Relaxed crystal structures

PdIn (Pm-3m), relaxed in r2SCAN:
{"group": "Pm-3m", "cell": {"a": 3.268}, "sites": [["Pd", "1a", 0, 0, 0], ["In", "1b", 0.5, 0.5, 0.5]]}

PdGa (P213), relaxed in r2SCAN:
{"group": "P2_13", "cell": {"a": 4.906}, "sites": [["Pd", "4a", 0.1422, 0.1422, 0.1422], ["Ga", "4a", 0.843, 0.843, 0.843]]}

Pd2In3 (P-3m1), relaxed in r2SCAN:
{"group": "P-3m1", "cell": {"a": 4.55, "c": 5.574}, "sites": [["In", "1a", 0, 0, 0], ["In", "2d", "1/3", "2/3", 0.6439], ["Pd", "2d", "1/3", "2/3", 0.1496]]}

PdIn2 (Fm-3m), relaxed in r2SCAN:
{"group": "Fm-3m", "cell": {"a": 6.397}, "sites": [["Pd", "4a", 0, 0, 0], ["In", "8c", 0.25, 0.25, 0.25]]}

PdInSn (F-43m), relaxed in r2SCAN:
{"group": "F-43m", "cell": {"a": 6.429}, "sites": [["Pd", "4a", 0, 0, 0], ["In", "4c", 0.25, 0.25, 0.25], ["Sn", "4d", 0.75, 0.75, 0.75]]}

Pd2In3Sn (Pn-3m), relaxed in r2SCAN:
{"group": "Pn-3m", "origin": 1, "cell": {"a": 6.406}, "sites": [["Sn", "2a", 0, 0, 0], ["Pd", "4b", 0.25, 0.25, 0.25], ["In", "6d", 0, 0.5, 0.5]]}

Pd3In5 (R-3m), relaxed in r2SCAN:
{"group": "R-3m", "cell": {"a": 4.539, "c": 27.868}, "sites": [["Pd", "3a", 0, 0, 0], ["Pd", "6c", 0, 0, 0.1983], ["In", "6c", 0, 0, 0.0971], ["In", "6c", 0, 0, 0.2992], ["In", "3b", 0, 0, 0.5]]}

PdInGa (F-43m), relaxed in PBEsol:
{"group": "F-43m", "cell": {"a": 6.149}, "sites": [["Pd", "4a", 0, 0, 0], ["In", "4c", 0.25, 0.25, 0.25], ["Ga", "4d", 0.75, 0.75, 0.75]]}

PdSn2 (Fm-3m), relaxed in r2SCAN:
{"group": "Fm-3m", "cell": {"a": 6.489}, "sites": [["Pd", "4a", 0, 0, 0], ["Sn", "8c", 0.25, 0.25, 0.25]]}

Pd2In3Sn (P-4m2), relaxed in r2SCAN:
{"group": "P-4m2", "cell": {"a": 4.513, "c": 6.441}, "sites": [["Sn", "1a", 0, 0, 0], ["In", "1b", 0.5, 0.5, 0], ["In", "1c", 0.5, 0.5, 0.5], ["In", "1d", 0, 0, 0.5], ["Pd", "2g", 0, 0.5, 0.2467]]}

Pd2In3Sn (C2/m), relaxed in r2SCAN:
{"group": "C2/m", "cell": {"a": 6.347, "b": 12.612, "c": 6.37, "beta": 89.83}, "sites": [["Pd", "4g", 0, 0.1176, 0], ["Pd", "4h", 0, 0.3827, 0.5], ["Sn", "4i", 0.1682, 0, 0.332], ["In", "4i", 0.3317, 0, 0.832], ["In", "8j", 0.2507, 0.2499, 0.2504]]}

Pd2In3Sn (C2221), relaxed in r2SCAN:
{"group": "C222_1", "cell": {"a": 6.377, "b": 12.597, "c": 6.373}, "sites": [["Pd", "4b", 0, 0.1301, 0.25], ["Pd", "4b", 0, 0.3701, 0.25], ["Sn", "4a", 0.2493, 0, 0], ["In", "4a", 0.7505, 0, 0], ["In", "8c", 0.1736, 0.75, 0.0766]]}
